Relaxed surfaces of W3Sb (P4/nmm)

Miller indices refer to the conventional cell with roughly a = 3.2 Å, c = 13.7 Å. A slab's termination, or an adsorbate's site, needn't be the most stable one. Unless it was free, the lattice is the bulk crystal's, which may come from another functional.

A (001) slab (2 Sb and 6 W atoms), relaxed in r2SCAN:
8
Lattice="3.2077 0 0 0 3.2077 0 0 0 26.0174" pbc="T T F"
Sb 2.406 2.406 7.325
W 0.802 0.802 9.193
W 2.406 2.406 10.627
W 0.802 0.802 12.26
W 2.406 2.406 13.757
W 0.802 0.802 15.391
W 2.406 2.406 16.824
Sb 0.802 0.802 18.693
